Relaxed structures from a DFT study of CHC adsorbed on Al-terminated RuAl(100)

They can include metastable forms and reference structures, such as a clean host or a free molecule. Learned potentials proposed many of the starting structures, and made any amorphous part.

A slab (Al48C2HRu36), relaxed in rev-vdW-DF2 with the first 48 atoms held:
87
Lattice="10.7907 0 0 -4.1503 9.9606 0 0 0 27.5" pbc="T T F"
Al 0 0 6
Al 4.15 0.83 6
Al 8.3 1.66 6
Al 1.66 2.49 6
Al 5.81 3.32 6
Al -0.83 4.15 6
Al 3.32 4.98 6
Al 7.471 5.81 6
Al 0.83 6.64 6
Al 4.98 7.471 6
Al -1.66 8.3 6
Al 2.49 9.131 6
Ru 2.075 0.415 7.496
Ru 6.225 1.245 7.496
Ru -0.415 2.075 7.496
Ru 3.735 2.905 7.496
Ru 7.886 3.735 7.496
Ru 1.245 4.565 7.496
Ru 5.395 5.395 7.496
Ru -1.245 6.225 7.496
Ru 2.905 7.056 7.496
Ru 7.055 7.886 7.496
Ru 0.415 8.716 7.496
Ru 4.565 9.546 7.496
Al 0 0 8.993
Al 4.15 0.83 8.993
Al 8.3 1.66 8.993
Al 1.66 2.49 8.993
Al 5.81 3.32 8.993
Al -0.83 4.15 8.993
Al 3.32 4.98 8.993
Al 7.471 5.81 8.993
Al 0.83 6.64 8.993
Al 4.98 7.471 8.993
Al -1.66 8.3 8.993
Al 2.49 9.131 8.993
Ru 2.075 0.415 10.489
Ru 6.225 1.245 10.489
Ru -0.415 2.075 10.489
Ru 3.735 2.905 10.489
Ru 7.886 3.735 10.489
Ru 1.245 4.565 10.489
Ru 5.395 5.395 10.489
Ru -1.245 6.225 10.489
Ru 2.905 7.056 10.489
Ru 7.055 7.886 10.489
Ru 0.415 8.716 10.489
Ru 4.565 9.546 10.489
Al 0.015 0.007 11.979
Al 4.146 0.83 11.983
Al 8.303 1.661 11.983
Al 1.644 2.483 11.978
Al 5.808 3.33 11.964
Al -0.828 4.142 11.972
Al 3.32 4.992 11.975
Al 7.467 5.805 11.972
Al 0.835 6.64 11.968
Al 4.98 7.463 11.977
Al -1.663 8.307 11.969
Al 2.494 9.123 11.965
Ru 6.227 1.248 13.471
Ru 3.734 2.901 13.508
Ru 7.883 3.715 13.528
Ru 1.24 4.573 13.531
Ru 5.395 5.39 13.548
Ru -1.244 6.223 13.515
Ru 7.063 7.878 13.53
Ru 0.422 8.724 13.508
Ru 4.565 9.558 13.517
Ru 2.097 0.419 13.564
Ru -0.438 2.069 13.559
Ru 2.904 7.065 13.553
Al 1.658 2.496 14.79
Al 5.815 3.282 14.806
Al -0.844 4.147 14.795
Al 3.32 4.963 14.792
Al 7.48 5.788 14.79
Al 0.822 6.661 14.792
Al 4.983 7.492 14.79
Al -1.642 8.297 14.792
Al 2.491 9.176 14.814
Al 6.638 9.956 14.791
Al 4.141 0.829 14.949
Al 8.303 1.653 15.001
C 5.91 1.17 15.724
C 7.026 1.347 16.521
H 6.964 1.303 17.62

A slab (Al48C2HRu36), relaxed in rev-vdW-DF2 with the first 48 atoms held:
87
Lattice="10.7907 0 0 -4.1503 9.9606 0 0 0 27.5" pbc="T T F"
Al 0 0 6
Al 4.15 0.83 6
Al 8.3 1.66 6
Al 1.66 2.49 6
Al 5.81 3.32 6
Al -0.83 4.15 6
Al 3.32 4.98 6
Al 7.471 5.81 6
Al 0.83 6.64 6
Al 4.98 7.471 6
Al -1.66 8.3 6
Al 2.49 9.131 6
Ru 2.075 0.415 7.496
Ru 6.225 1.245 7.496
Ru -0.415 2.075 7.496
Ru 3.735 2.905 7.496
Ru 7.886 3.735 7.496
Ru 1.245 4.565 7.496
Ru 5.395 5.395 7.496
Ru -1.245 6.225 7.496
Ru 2.905 7.056 7.496
Ru 7.055 7.886 7.496
Ru 0.415 8.716 7.496
Ru 4.565 9.546 7.496
Al 0 0 8.993
Al 4.15 0.83 8.993
Al 8.3 1.66 8.993
Al 1.66 2.49 8.993
Al 5.81 3.32 8.993
Al -0.83 4.15 8.993
Al 3.32 4.98 8.993
Al 7.471 5.81 8.993
Al 0.83 6.64 8.993
Al 4.98 7.471 8.993
Al -1.66 8.3 8.993
Al 2.49 9.131 8.993
Ru 2.075 0.415 10.489
Ru 6.225 1.245 10.489
Ru -0.415 2.075 10.489
Ru 3.735 2.905 10.489
Ru 7.886 3.735 10.489
Ru 1.245 4.565 10.489
Ru 5.395 5.395 10.489
Ru -1.245 6.225 10.489
Ru 2.905 7.056 10.489
Ru 7.055 7.886 10.489
Ru 0.415 8.716 10.489
Ru 4.565 9.546 10.489
Al 0.012 0.003 11.975
Al 4.142 0.83 11.966
Al 8.31 1.662 11.963
Al 1.653 2.486 11.976
Al 5.812 3.323 11.983
Al -0.835 4.145 11.972
Al 3.32 4.998 11.978
Al 7.462 5.808 11.972
Al 0.837 6.641 11.969
Al 4.98 7.453 11.978
Al -1.663 8.305 11.968
Al 2.491 9.127 11.983
Ru 6.228 1.248 13.471
Ru -0.419 2.073 13.545
Ru 3.745 2.91 13.512
Ru 7.866 3.724 13.533
Ru 1.235 4.57 13.53
Ru -1.248 6.225 13.515
Ru 7.064 7.883 13.532
Ru 0.419 8.726 13.507
Ru 4.562 9.542 13.508
Ru 2.086 0.418 13.556
Ru 5.397 5.372 13.559
Ru 2.9 7.077 13.563
Al 4.192 0.853 14.82
Al 8.267 1.648 14.801
Al 1.679 2.502 14.79
Al -0.855 4.15 14.79
Al 3.316 4.976 14.79
Al 7.472 5.796 14.797
Al 0.819 6.657 14.792
Al 4.986 7.47 14.791
Al -1.638 8.301 14.793
Al 6.625 9.954 14.791
Al 2.492 9.121 14.948
Al 5.796 3.318 15
C 6.264 0.922 15.723
C 5.964 2.013 16.518
H 5.916 1.932 17.616

A slab (Al48C2HRu36), relaxed in rev-vdW-DF2 with the first 48 atoms held:
87
Lattice="10.7907 0 0 -4.1503 9.9606 0 0 0 27.5" pbc="T T F"
Al 0 0 6
Al 4.15 0.83 6
Al 8.3 1.66 6
Al 1.66 2.49 6
Al 5.81 3.32 6
Al -0.83 4.15 6
Al 3.32 4.98 6
Al 7.471 5.81 6
Al 0.83 6.64 6
Al 4.98 7.471 6
Al -1.66 8.3 6
Al 2.49 9.131 6
Ru 2.075 0.415 7.496
Ru 6.225 1.245 7.496
Ru -0.415 2.075 7.496
Ru 3.735 2.905 7.496
Ru 7.886 3.735 7.496
Ru 1.245 4.565 7.496
Ru 5.395 5.395 7.496
Ru -1.245 6.225 7.496
Ru 2.905 7.056 7.496
Ru 7.055 7.886 7.496
Ru 0.415 8.716 7.496
Ru 4.565 9.546 7.496
Al 0 0 8.993
Al 4.15 0.83 8.993
Al 8.3 1.66 8.993
Al 1.66 2.49 8.993
Al 5.81 3.32 8.993
Al -0.83 4.15 8.993
Al 3.32 4.98 8.993
Al 7.471 5.81 8.993
Al 0.83 6.64 8.993
Al 4.98 7.471 8.993
Al -1.66 8.3 8.993
Al 2.49 9.131 8.993
Ru 2.075 0.415 10.489
Ru 6.225 1.245 10.489
Ru -0.415 2.075 10.489
Ru 3.735 2.905 10.489
Ru 7.886 3.735 10.489
Ru 1.245 4.565 10.489
Ru 5.395 5.395 10.489
Ru -1.245 6.225 10.489
Ru 2.905 7.056 10.489
Ru 7.055 7.886 10.489
Ru 0.415 8.716 10.489
Ru 4.565 9.546 10.489
Al 0.007 0.003 11.973
Al 4.15 0.83 11.986
Al 8.293 1.657 11.973
Al 1.658 2.491 11.972
Al 5.808 3.317 11.971
Al -0.829 4.15 11.969
Al 3.32 4.973 11.973
Al 7.471 5.81 11.968
Al 0.83 6.648 11.973
Al 4.979 7.471 11.969
Al -1.658 8.303 11.971
Al 2.492 9.129 11.972
Ru 2.097 0.422 13.532
Ru 6.203 1.238 13.532
Ru -0.422 2.076 13.532
Ru 3.737 2.882 13.532
Ru 7.884 3.737 13.527
Ru 1.242 4.571 13.532
Ru 5.397 5.395 13.527
Ru -1.247 6.226 13.527
Ru 2.909 7.05 13.532
Ru 7.057 7.884 13.527
Ru 0.413 8.739 13.532
Ru 4.572 9.545 13.532
Al 0.025 0.006 14.788
Al 8.275 1.654 14.788
Al 1.666 2.486 14.793
Al 5.803 3.309 14.791
Al -0.831 4.151 14.798
Al 3.325 4.955 14.788
Al 7.471 5.81 14.797
Al 0.825 6.666 14.788
Al 4.981 7.47 14.798
Al -1.652 8.312 14.791
Al 2.485 9.134 14.793
Al 4.15 0.83 15.049
C 4.15 0.83 17.006
C 4.149 0.83 18.231
H 4.148 0.829 19.302

A slab (Al48C2HRu36), relaxed in rev-vdW-DF2 with the first 48 atoms held:
87
Lattice="10.7907 0 0 -4.1503 9.9606 0 0 0 27.5" pbc="T T F"
Al 0 0 6
Al 4.15 0.83 6
Al 8.3 1.66 6
Al 1.66 2.49 6
Al 5.81 3.32 6
Al -0.83 4.15 6
Al 3.32 4.98 6
Al 7.471 5.81 6
Al 0.83 6.64 6
Al 4.98 7.471 6
Al -1.66 8.3 6
Al 2.49 9.131 6
Ru 2.075 0.415 7.496
Ru 6.225 1.245 7.496
Ru -0.415 2.075 7.496
Ru 3.735 2.905 7.496
Ru 7.886 3.735 7.496
Ru 1.245 4.565 7.496
Ru 5.395 5.395 7.496
Ru -1.245 6.225 7.496
Ru 2.905 7.056 7.496
Ru 7.055 7.886 7.496
Ru 0.415 8.716 7.496
Ru 4.565 9.546 7.496
Al 0 0 8.993
Al 4.15 0.83 8.993
Al 8.3 1.66 8.993
Al 1.66 2.49 8.993
Al 5.81 3.32 8.993
Al -0.83 4.15 8.993
Al 3.32 4.98 8.993
Al 7.471 5.81 8.993
Al 0.83 6.64 8.993
Al 4.98 7.471 8.993
Al -1.66 8.3 8.993
Al 2.49 9.131 8.993
Ru 2.075 0.415 10.489
Ru 6.225 1.245 10.489
Ru -0.415 2.075 10.489
Ru 3.735 2.905 10.489
Ru 7.886 3.735 10.489
Ru 1.245 4.565 10.489
Ru 5.395 5.395 10.489
Ru -1.245 6.225 10.489
Ru 2.905 7.056 10.489
Ru 7.055 7.886 10.489
Ru 0.415 8.716 10.489
Ru 4.565 9.546 10.489
Al -0.002 0.01 11.963
Al 4.152 0.822 11.972
Al 8.299 1.672 11.975
Al 1.657 2.484 11.971
Al 5.816 3.32 11.968
Al -0.831 4.143 11.977
Al 3.318 4.987 11.969
Al 7.474 5.803 11.966
Al 0.846 6.647 11.979
Al 4.977 7.47 11.983
Al -1.658 8.302 11.983
Al 2.474 9.123 11.978
Ru 2.072 0.394 13.53
Ru 6.22 1.252 13.532
Ru -0.415 2.071 13.546
Ru 3.736 2.903 13.515
Ru 1.253 4.558 13.53
Ru 5.403 5.404 13.508
Ru -1.245 6.237 13.515
Ru 7.057 7.889 13.471
Ru 4.563 9.541 13.508
Ru 7.884 3.746 13.555
Ru 2.928 7.059 13.563
Ru 0.392 8.709 13.559
Al 4.136 0.826 14.796
Al 8.3 1.643 14.792
Al 1.669 2.467 14.79
Al 5.802 3.341 14.793
Al -0.827 4.173 14.79
Al 3.339 4.976 14.792
Al 7.474 5.857 14.818
Al 0.828 6.635 14.79
Al 2.487 9.136 14.791
Al 6.643 9.924 14.802
Al 4.971 7.469 14.948
Al -1.657 8.29 15.001
C 6.741 7.803 15.724
C -2.93 7.961 16.519
H -2.99 7.899 17.618

A slab (Al48C2HRu36), relaxed in rev-vdW-DF2 with the first 48 atoms held:
87
Lattice="10.7907 0 0 -4.1503 9.9606 0 0 0 27.5" pbc="T T F"
Al 0 0 6
Al 4.15 0.83 6
Al 8.3 1.66 6
Al 1.66 2.49 6
Al 5.81 3.32 6
Al -0.83 4.15 6
Al 3.32 4.98 6
Al 7.471 5.81 6
Al 0.83 6.64 6
Al 4.98 7.471 6
Al -1.66 8.3 6
Al 2.49 9.131 6
Ru 2.075 0.415 7.496
Ru 6.225 1.245 7.496
Ru -0.415 2.075 7.496
Ru 3.735 2.905 7.496
Ru 7.886 3.735 7.496
Ru 1.245 4.565 7.496
Ru 5.395 5.395 7.496
Ru -1.245 6.225 7.496
Ru 2.905 7.056 7.496
Ru 7.055 7.886 7.496
Ru 0.415 8.716 7.496
Ru 4.565 9.546 7.496
Al 0 0 8.993
Al 4.15 0.83 8.993
Al 8.3 1.66 8.993
Al 1.66 2.49 8.993
Al 5.81 3.32 8.993
Al -0.83 4.15 8.993
Al 3.32 4.98 8.993
Al 7.471 5.81 8.993
Al 0.83 6.64 8.993
Al 4.98 7.471 8.993
Al -1.66 8.3 8.993
Al 2.49 9.131 8.993
Ru 2.075 0.415 10.489
Ru 6.225 1.245 10.489
Ru -0.415 2.075 10.489
Ru 3.735 2.905 10.489
Ru 7.886 3.735 10.489
Ru 1.245 4.565 10.489
Ru 5.395 5.395 10.489
Ru -1.245 6.225 10.489
Ru 2.905 7.056 10.489
Ru 7.055 7.886 10.489
Ru 0.415 8.716 10.489
Ru 4.565 9.546 10.489
Al 4.144 0.844 11.964
Al 8.284 1.665 11.955
Al 1.672 2.508 11.999
Al 5.815 3.324 11.976
Al -0.816 4.17 12.003
Al 3.307 4.968 12.001
Al 7.471 5.802 11.975
Al 0.823 6.623 11.98
Al 4.991 7.465 11.957
Al -1.663 8.294 11.968
Al 2.489 9.136 11.953
Al -4.143 9.948 11.954
Ru -0.424 2.068 13.426
Ru 2.069 0.412 13.531
Ru 6.23 1.24 13.522
Ru 3.721 2.917 13.537
Ru 5.394 5.395 13.534
Ru 2.916 7.063 13.468
Ru 7.051 7.885 13.521
Ru 0.411 8.742 13.494
Ru 4.566 9.545 13.496
Ru 7.9 3.731 13.555
Ru -1.239 6.21 13.554
Ru 1.249 4.575 13.655
Al 10.773 0.02 14.767
Al 4.151 0.852 14.785
Al 8.328 1.648 14.776
Al 5.802 3.307 14.785
Al 7.471 5.818 14.795
Al 0.822 6.739 14.787
Al 4.964 7.476 14.78
Al -1.661 8.291 14.779
Al 2.497 9.111 14.771
Al 1.651 2.38 14.934
Al -0.893 4.1 14.984
Al 3.42 4.996 14.953
C 0.85 3.894 15.912
C 1.732 4.977 16
H 1.351 5.939 16.506
